Relaxed structures from a DFT study of the intrinsic stacking fault on (111) in a random fcc Ag0.833Zn0.167 alloy

They can include metastable forms and reference structures, such as a clean host or a free molecule. Learned potentials proposed many of the starting structures, and made any amorphous part.

The alloy (Ag60Zn12), relaxed in r2SCAN:
72
Lattice="8.6171 -4.9751 0 0 9.9502 0 1.4362 0.8292 14.1048" pbc="T T T"
Ag 2.885 3.372 1.112
Ag 1.527 5.841 1.126
Ag 5.671 -1.723 1.205
Ag 8.634 -1.673 1.166
Ag 1.416 0.849 1.162
Ag 4.29 0.804 1.172
Ag 7.205 0.786 1.157
Ag 5.756 3.31 1.162
Ag 8.644 3.312 1.165
Zn 4.322 5.784 1.157
Ag 7.136 5.825 1.236
Zn 2.842 8.342 1.155
Ag 2.952 6.659 3.427
Zn 8.647 -3.32 3.512
Ag 7.199 -0.891 3.522
Ag 4.314 -0.819 3.527
Ag 8.619 1.635 3.513
Ag 2.836 1.687 3.52
Ag 5.746 1.679 3.505
Ag 4.324 4.215 3.489
Ag 7.207 4.205 3.542
Ag 1.456 9.13 3.499
Ag 1.433 4.166 3.567
Zn 5.786 6.643 3.55
Ag 7.201 -2.476 5.843
Zn 2.888 4.95 5.849
Ag 1.478 7.371 5.83
Ag 4.305 7.437 5.833
Ag 2.86 -0.023 5.929
Ag 5.771 0.02 5.862
Zn 8.609 -0.004 5.874
Ag 1.423 2.539 5.892
Ag 4.299 2.524 5.853
Ag 7.218 2.484 5.865
Ag 5.734 4.991 5.861
Ag 8.653 5.005 5.864
Ag 5.698 -1.667 8.205
Zn 1.438 0.845 8.199
Ag 4.238 0.818 8.226
Ag 7.19 0.809 8.193
Ag 2.874 3.322 8.225
Ag 5.761 3.32 8.228
Ag 8.702 3.329 8.186
Ag 1.441 5.769 8.156
Ag 4.299 5.811 8.185
Ag 7.238 5.811 8.244
Zn 2.882 8.278 8.204
Ag 8.643 -1.698 8.28
Ag 2.857 6.657 10.511
Ag 1.431 9.18 10.492
Zn 8.57 -3.341 10.577
Ag 7.203 -0.879 10.572
Ag 4.293 -0.816 10.555
Ag 5.723 1.65 10.554
Ag 8.627 1.618 10.555
Ag 2.754 1.742 10.588
Ag 7.188 4.144 10.573
Zn 1.419 4.18 10.555
Ag 4.225 4.172 10.632
Ag 5.745 6.62 10.601
Ag 8.667 -1.676 12.865
Ag 1.391 0.831 12.906
Ag 4.265 0.839 12.927
Ag 7.176 0.801 12.926
Ag 5.691 3.325 12.909
Ag 8.615 3.279 12.912
Ag 1.528 5.729 12.88
Zn 4.305 5.813 12.893
Ag 2.86 8.279 12.897
Ag 5.686 -1.69 12.999
Zn 2.876 3.298 12.95
Ag 7.133 5.816 12.953

The alloy (Ag60Zn12), relaxed in r2SCAN:
72
Lattice="8.6206 -4.9771 0 0 9.9542 0 -1.4368 0.8295 14.1023" pbc="T T T"
Ag 7.153 4.039 1.106
Ag 5.76 -3.307 1.194
Ag 4.311 -0.82 1.189
Ag 7.202 -0.754 1.187
Ag 0.003 1.641 1.188
Ag 2.882 1.632 1.19
Zn 5.723 1.657 1.182
Ag 1.447 4.154 1.171
Ag 4.288 4.163 1.189
Zn -0.028 6.636 1.172
Ag 2.808 6.613 1.244
Ag 1.404 9.068 1.229
Ag 5.732 0.034 3.508
Ag 4.323 2.525 3.516
Ag 7.236 2.477 3.474
Ag 0.093 5.029 3.506
Zn 2.905 4.968 3.544
Ag 5.745 4.998 3.53
Ag 0.001 9.943 3.549
Ag 7.196 -2.431 3.55
Ag 2.826 -0.009 3.575
Ag 1.431 2.514 3.585
Ag 4.235 7.45 3.561
Zn 1.43 7.472 3.559
Ag 1.447 5.81 5.838
Ag 7.233 -4.106 5.872
Ag 2.828 -1.605 5.928
Ag 5.76 -1.649 5.88
Ag 7.218 0.816 5.866
Zn 1.452 0.864 5.869
Ag 4.306 0.859 5.87
Zn -0.002 3.349 5.895
Ag 2.824 3.318 5.889
Ag 5.789 3.337 5.896
Ag 4.296 5.801 5.88
Ag 0.026 8.353 5.929
Ag 4.33 -0.844 8.238
Ag 7.235 -0.83 8.222
Ag 0.049 1.593 8.157
Ag 2.853 1.6 8.208
Ag 5.756 1.684 8.227
Zn 7.161 4.137 8.225
Ag 5.788 6.591 8.225
Ag 4.293 4.14 8.256
Ag 1.423 4.187 8.266
Ag 0.001 6.718 8.257
Ag 2.862 6.651 8.255
Zn 1.454 9.092 8.257
Ag 0.019 9.9 10.488
Ag 7.225 -2.48 10.564
Ag 2.856 -0.047 10.566
Ag 5.775 -0.013 10.575
Ag 1.444 2.538 10.571
Ag 4.284 2.494 10.61
Ag 7.167 2.484 10.591
Ag 5.744 4.942 10.578
Zn -0.008 4.969 10.577
Zn 2.858 4.961 10.573
Ag 4.322 7.426 10.581
Ag 1.432 7.327 10.659
Ag 5.74 -1.652 12.941
Ag 1.407 0.826 12.908
Ag 7.221 0.858 12.922
Zn 5.755 3.296 12.921
Ag 0.019 3.37 12.907
Ag 4.264 5.788 12.89
Ag 7.165 5.792 12.903
Ag 4.317 0.87 12.954
Ag 2.9 3.343 12.958
Zn 1.437 5.794 12.952
Ag -0.044 8.284 12.974
Ag 2.834 8.274 12.961

The alloy (Ag60Zn12), relaxed in r2SCAN:
72
Lattice="8.6206 -4.9771 0 0 9.9542 0 0 -1.659 14.0916" pbc="T T T"
Ag 8.599 3.214 1.146
Ag 7.145 -4.167 1.175
Ag 2.851 -1.629 1.186
Ag 5.74 -1.624 1.187
Ag 8.596 -1.609 1.189
Ag 1.396 0.841 1.151
Zn 7.18 0.815 1.196
Ag 4.281 0.868 1.221
Ag 5.757 3.265 1.161
Ag 2.849 3.39 1.217
Zn 1.445 5.811 1.202
Ag 4.232 5.819 1.175
Ag 8.607 -4.977 3.519
Ag 7.177 -2.491 3.536
Ag 5.755 0.05 3.522
Ag 1.477 2.493 3.544
Zn 4.302 2.497 3.53
Ag 7.159 2.484 3.514
Ag 5.65 4.943 3.529
Ag 0.048 4.994 3.508
Zn 2.861 4.977 3.548
Ag 1.472 7.421 3.519
Ag 4.294 -2.485 3.56
Ag 2.852 0.022 3.592
Ag 2.877 3.327 5.831
Ag 7.196 -4.155 5.879
Zn 2.892 -1.625 5.854
Ag 5.748 -1.631 5.879
Zn 1.414 0.848 5.894
Ag 4.257 0.831 5.886
Ag 7.225 0.849 5.918
Ag 0.025 3.302 5.894
Ag 5.73 3.305 5.859
Ag 1.472 5.871 5.939
Ag 4.273 5.862 5.908
Ag 0.051 8.321 5.851
Ag 1.484 -0.911 8.142
Ag 5.779 -3.337 8.24
Ag 4.29 -0.892 8.202
Ag 7.193 -0.807 8.247
Zn 8.597 1.642 8.243
Ag 0.049 1.652 8.234
Ag 2.854 1.705 8.25
Ag 7.229 4.089 8.214
Ag 4.307 4.165 8.229
Ag 5.721 1.651 8.255
Ag 1.435 4.234 8.258
Zn 2.911 6.598 8.26
Ag 2.872 0.051 10.542
Ag 1.471 7.406 10.481
Ag 4.316 -2.524 10.561
Ag 7.228 -2.5 10.6
Ag 0.044 -0.009 10.561
Ag 5.726 0.003 10.611
Ag 8.614 -0.014 10.619
Ag 7.183 2.442 10.575
Zn 1.426 2.491 10.586
Zn 4.304 2.477 10.555
Ag 2.891 4.834 10.636
Ag 5.771 4.926 10.565
Ag 7.188 -4.164 12.926
Ag 2.877 -1.639 12.889
Zn 7.183 0.834 12.926
Ag 1.438 0.889 12.896
Ag 4.282 0.883 12.902
Zn 2.864 3.312 12.945
Ag 5.695 3.286 12.895
Ag 8.606 3.266 12.897
Ag 1.47 5.786 12.941
Ag 4.324 5.812 12.92
Ag 5.794 -1.59 12.976
Ag 0.042 3.375 12.991

The alloy (Ag60Zn12), relaxed in r2SCAN:
72
Lattice="8.6206 -4.9771 0 0 9.9542 0 1.4368 0.8295 14.0933" pbc="T T T"
Ag 8.583 3.242 1.123
Ag 5.757 -1.627 1.186
Ag 8.636 -1.573 1.2
Ag 1.426 0.836 1.159
Ag 4.3 0.816 1.176
Zn 7.172 0.829 1.18
Ag 2.869 3.348 1.161
Ag 5.756 3.284 1.155
Zn 1.456 5.818 1.19
Ag 4.241 5.783 1.215
Ag 7.174 5.815 1.163
Ag 2.846 8.256 1.231
Ag 8.62 -3.291 3.508
Ag 7.193 -0.821 3.527
Ag 8.666 1.647 3.457
Ag 5.761 1.658 3.502
Ag 1.577 4.224 3.546
Zn 4.343 4.152 3.509
Ag 7.145 4.155 3.527
Ag 5.679 6.629 3.517
Zn 2.866 6.692 3.545
Ag 1.419 9.128 3.53
Ag 4.276 -0.827 3.584
Ag 2.921 1.73 3.579
Ag 4.246 5.774 5.808
Ag 5.722 -1.614 5.932
Ag 8.664 -1.638 5.871
Zn 4.331 0.829 5.852
Ag 1.467 0.863 5.859
Ag 7.177 0.855 5.864
Zn 2.859 3.332 5.906
Ag 5.635 3.291 5.859
Ag 8.601 3.355 5.903
Ag 1.446 5.843 5.869
Ag 7.15 5.829 5.874
Ag 2.876 8.361 5.964
Ag 2.914 1.576 8.136
Ag 8.653 -3.37 8.218
Ag 7.213 -0.851 8.246
Ag 5.72 1.589 8.196
Ag 8.623 1.685 8.234
Ag 1.484 4.149 8.223
Ag 7.142 4.14 8.248
Ag 4.283 4.181 8.249
Ag 5.725 6.645 8.243
Zn 1.396 9.106 8.236
Zn 4.34 -0.868 8.26
Ag 2.865 6.711 8.27
Ag 2.9 -0.059 10.48
Ag 4.308 2.524 10.542
Ag 7.2 -2.539 10.579
Ag 5.746 -0.045 10.569
Ag 8.671 -0.013 10.587
Ag 1.478 2.478 10.552
Ag 7.16 2.485 10.593
Zn 5.728 4.95 10.555
Ag 8.608 4.933 10.572
Zn 2.868 4.965 10.583
Ag 4.322 7.324 10.643
Ag 1.425 7.453 10.614
Ag 8.634 -1.667 12.924
Ag 1.426 0.783 12.892
Ag 4.313 0.831 12.903
Ag 7.241 0.884 12.95
Zn 8.615 3.32 12.914
Ag 2.878 3.367 12.888
Ag 5.734 3.357 12.887
Zn 4.314 5.792 12.945
Ag 7.134 5.774 12.903
Ag 2.907 8.273 12.945
Ag 5.756 -1.669 12.951
Ag 1.488 5.861 12.981

The alloy (Ag60Zn12), relaxed in r2SCAN:
72
Lattice="8.6206 -4.9771 0 0 9.9542 0 -1.4368 0.8295 14.1041" pbc="T T T"
Ag 5.764 3.285 1.147
Ag -0.032 8.211 1.12
Ag 7.173 -4.138 1.169
Ag 5.74 -1.639 1.183
Ag 1.412 0.827 1.165
Ag 4.296 0.815 1.178
Zn 7.165 0.826 1.171
Ag 2.865 3.342 1.154
Ag -0.003 3.399 1.195
Zn 1.443 5.806 1.174
Ag 4.239 5.778 1.197
Ag 2.832 8.246 1.223
Ag 7.162 -0.803 3.512
Ag 0.004 1.696 3.548
Ag 5.764 1.686 3.494
Zn 4.351 4.135 3.513
Ag 1.524 4.189 3.51
Ag 7.187 4.161 3.519
Ag 0.052 6.615 3.457
Zn 2.875 6.622 3.521
Ag 5.68 6.598 3.52
Ag 1.435 9.123 3.549
Ag 4.262 -0.84 3.562
Ag 2.859 1.679 3.551
Ag 4.261 2.482 5.833
Ag 2.903 4.97 5.829
Ag 4.316 -2.487 5.866
Ag 7.216 -2.473 5.866
Ag 0.094 0.011 5.937
Zn 2.879 0.011 5.87
Ag 5.725 0.02 5.878
Zn 1.425 2.536 5.869
Ag 7.217 2.493 5.88
Ag 5.789 4.949 5.892
Ag 0.028 4.973 5.868
Ag 1.492 7.485 5.871
Ag 2.817 1.613 8.134
Ag 5.777 -3.334 8.22
Ag 4.273 -0.824 8.2
Ag 0.003 1.623 8.211
Ag 5.739 1.707 8.225
Ag 4.307 4.15 8.244
Zn 7.17 4.143 8.229
Ag 1.435 4.17 8.241
Ag 0.004 6.712 8.247
Zn 1.455 9.077 8.241
Ag 7.196 -0.791 8.259
Ag 2.872 6.634 8.252
Ag 2.855 -0.025 10.549
Ag 0.017 9.896 10.495
Ag 7.21 -2.481 10.583
Ag 5.764 0 10.591
Ag 1.432 2.54 10.559
Ag 4.272 2.498 10.595
Ag 7.165 2.476 10.591
Ag 5.734 4.945 10.576
Zn -0.004 4.975 10.583
Zn 2.857 4.965 10.565
Ag 1.445 7.338 10.628
Ag 4.323 7.439 10.578
Ag 2.873 -1.657 12.943
Ag 5.748 -1.66 12.94
Ag 1.431 0.836 12.91
Zn 5.743 3.323 12.912
Ag -0.004 3.369 12.904
Ag 2.856 3.363 12.902
Zn 1.438 5.802 12.929
Ag 4.258 5.783 12.903
Ag 7.164 5.762 12.906
Ag 0.025 8.27 12.936
Ag 4.352 0.887 12.958
Ag 7.223 0.883 12.974

The alloy (Ag60Zn12), relaxed in r2SCAN:
72
Lattice="8.6206 -4.9771 0 0 9.9542 0 0 -1.659 14.0969" pbc="T T T"
Ag 8.579 3.235 1.126
Ag 2.859 3.342 1.134
Ag 5.754 3.289 1.142
Ag 7.156 -4.13 1.175
Ag 2.829 -1.703 1.232
Ag 5.737 -1.631 1.184
Ag 8.617 -1.578 1.174
Ag 1.405 0.835 1.17
Ag 4.295 0.821 1.185
Zn 7.167 0.832 1.185
Zn 1.434 5.81 1.18
Ag 4.231 5.781 1.208
Ag 5.652 -3.337 3.535
Ag 8.609 -3.263 3.528
Ag 1.428 -0.831 3.548
Ag 7.164 -0.799 3.499
Ag 5.762 1.691 3.495
Zn 4.334 4.121 3.502
Ag 1.522 4.193 3.491
Ag 7.167 4.167 3.512
Ag 0.052 6.624 3.481
Ag 4.256 -0.832 3.571
Ag 2.856 1.689 3.551
Zn 2.865 6.64 3.553
Ag 0.034 4.938 5.85
Ag 2.883 4.96 5.821
Ag 5.724 4.958 5.848
Ag 7.181 -2.488 5.864
Ag 4.264 -2.441 5.918
Ag 0.038 0.039 5.859
Zn 2.883 0.047 5.861
Ag 5.746 0.021 5.856
Zn 1.425 2.501 5.871
Ag 4.263 2.476 5.851
Ag 7.228 2.496 5.891
Ag 1.463 7.519 5.926
Ag 7.187 -4.208 8.206
Zn 2.896 -1.679 8.25
Ag 5.764 -1.678 8.243
Ag 1.466 0.733 8.157
Ag 4.319 0.772 8.195
Ag 7.232 0.822 8.212
Ag 0.049 3.27 8.215
Ag 5.738 3.28 8.231
Zn 8.599 3.293 8.224
Ag 4.284 5.811 8.225
Ag 1.456 5.852 8.22
Ag 2.865 3.268 8.251
Ag 0.018 -0.001 10.534
Ag 2.889 0.053 10.529
Zn 4.309 2.479 10.542
Ag 1.462 7.482 10.519
Ag 4.314 -2.482 10.578
Ag 7.231 -2.498 10.585
Ag 5.767 0.036 10.6
Zn 1.435 2.474 10.563
Ag 7.184 2.483 10.567
Ag 2.875 4.842 10.628
Ag 0.022 4.954 10.594
Ag 5.729 4.956 10.574
Ag 7.183 -4.149 12.924
Ag 2.875 -1.641 12.926
Zn 7.194 0.847 12.902
Ag 1.431 0.879 12.866
Ag 4.296 0.878 12.879
Zn 2.872 3.317 12.929
Ag 5.69 3.3 12.898
Ag 8.596 3.286 12.916
Ag 1.464 5.8 12.936
Ag 4.308 5.812 12.945
Ag 5.809 -1.588 12.963
Ag 0.052 3.38 12.969

The alloy (Ag60Zn12), relaxed in r2SCAN:
72
Lattice="8.6206 -4.9771 0 0 9.9542 0 1.4368 0.8295 14.0933" pbc="T T T"
Ag 8.573 3.231 1.113
Ag 2.85 3.341 1.124
Ag 5.74 -1.636 1.175
Ag 8.62 -1.585 1.187
Ag 1.409 0.844 1.161
Ag 4.282 0.822 1.192
Zn 7.159 0.841 1.196
Ag 5.748 3.282 1.15
Zn 1.44 5.811 1.176
Ag 4.232 5.777 1.219
Ag 7.172 5.832 1.177
Ag 2.829 8.241 1.22
Ag 8.614 -3.26 3.533
Ag 7.162 -0.792 3.504
Ag 5.755 1.697 3.506
Ag 8.673 1.652 3.47
Zn 4.342 4.134 3.511
Ag 1.529 4.204 3.495
Ag 7.167 4.169 3.51
Ag 5.658 6.625 3.53
Ag 1.427 9.128 3.523
Ag 4.252 -0.833 3.563
Ag 2.853 1.696 3.56
Zn 2.862 6.648 3.555
Ag 2.884 4.984 5.824
Ag 7.192 -2.481 5.868
Zn 2.884 0.038 5.852
Ag 5.741 0.026 5.86
Ag 8.655 -0.016 5.852
Zn 1.425 2.513 5.876
Ag 4.257 2.488 5.864
Ag 7.227 2.507 5.889
Ag 5.731 4.973 5.851
Ag 8.666 5.016 5.851
Ag 1.467 7.527 5.908
Ag 4.27 7.518 5.916
Ag 1.478 0.75 8.146
Ag 5.771 -1.684 8.234
Ag 8.673 -1.662 8.201
Ag 4.287 0.767 8.181
Ag 7.203 0.849 8.216
Ag 5.735 3.309 8.226
Zn 8.606 3.302 8.209
Ag 2.864 3.351 8.243
Ag 4.309 5.815 8.235
Ag 7.22 5.761 8.211
Ag 1.444 5.889 8.245
Zn 2.895 8.261 8.231
Ag 8.651 -3.307 10.548
Ag 4.288 -0.877 10.533
Ag 2.865 1.693 10.545
Zn 1.411 4.139 10.53
Zn 4.336 4.118 10.528
Ag 7.224 4.1 10.549
Ag 1.458 9.056 10.503
Ag 7.201 -0.839 10.571
Ag 5.716 1.645 10.563
Ag 8.643 1.624 10.607
Ag 2.909 6.485 10.633
Ag 5.742 6.553 10.61
Ag 2.876 3.395 12.808
Ag 5.753 -1.683 12.926
Ag 8.656 -1.639 12.89
Ag 1.432 0.777 12.902
Ag 4.299 0.814 12.926
Zn 8.611 3.333 12.875
Ag 5.718 3.365 12.863
Zn 4.328 5.81 12.946
Ag 7.192 5.787 12.936
Ag 2.894 8.244 12.92
Ag 7.201 0.9 12.969
Ag 1.43 5.872 13.005
